BaMgBi2O5 (Immm)

BaMgBi2O5 was derived from BaMgLa2O5 (Immm; itself a constructed crystal) by replacing La by Bi.

How was it computed?
HSE06: hybrid DFT (VASP), gave the structure
r2SCAN: meta-GGA DFT (VASP), relaxed for itself
MACE-MPA-0: machine-learned potential, relaxed for itself

Computing times, on virtual CPUs of a shared Intel Xeon server
Method | k-points | One run
HSE06 (VASP) | 4×4×4 | 13 min on 16 CPUs
r2SCAN (VASP) | 7×7×7 | 2.2 min on 4 CPUs
TPSS (VASP) | 7×7×7 | 8.8 min on 1 CPU
CAM-B3LYP (VASP) | 4×4×4 | 10 min on 16 CPUs
MACE-MPA-0 | n/a | under 1 s on 1 CPU
One run is the wall time to compute the 9-atom cell from scratch, at fixed geometry with those k-points, plus any analysis of its bands, orbitals and charges, which differs between methods. Semilocal runs correct the energies, forces and stresses of HSE06 (VASP) for a coarse k-mesh, and a single run's time leaves them out.

A machine-learned potential finds that this structure, once disturbed, distorts and gains at least 40 meV per atom. Spin-orbit coupling is left out of the properties listed below, though the crystal holds Bi. The HSE06 k-mesh is coarse, which can put its gap about 0.05 eV off.

Where are the atoms?
data_BaMgBi2O5
_symmetry_space_group_name_H-M 'Immm'
_symmetry_Int_Tables_number 71
_cell_length_a 3.827
_cell_length_b 5.931
_cell_length_c 11.76
_cell_angle_alpha 90
_cell_angle_beta 90
_cell_angle_gamma 90
loop_
_atom_site_label
_atom_site_fract_x
_atom_site_fract_y
_atom_site_fract_z
O1 0 0.5 0
O2 0 0.2419 0.3597
Mg1 0 0 0.5
Ba1 0 0 0
Bi1 0 0.5 0.2029

What does the calculation predict?
Band gap (eV): HSE06 gives 2.55, r2SCAN gives 1.91
Formation energy (eV/atom): HSE06 gives −1.787, r2SCAN gives −1.986, MACE-MPA-0 gives −1.947
Volume per atom (Å³): HSE06 gives 14.83, r2SCAN gives 14.91, MACE-MPA-0 gives 15.51
Harmonic-mean electron mass (m_e): r2SCAN gives 0.350
Harmonic-mean hole mass (m_e): r2SCAN gives 0.89

In HSE06 the gap is nearly direct. CAM-B3LYP typically makes a semiconductor's gap 2.5 eV too wide. The hybrid CAM-B3LYP in the program VASP disagrees on the band gap, giving 5.42 eV.

What is known of its stability?
At 0 K, PBEsol in the program VASP finds it unstable, with imaginary vibration at the zone centre (down to 58i cm⁻¹).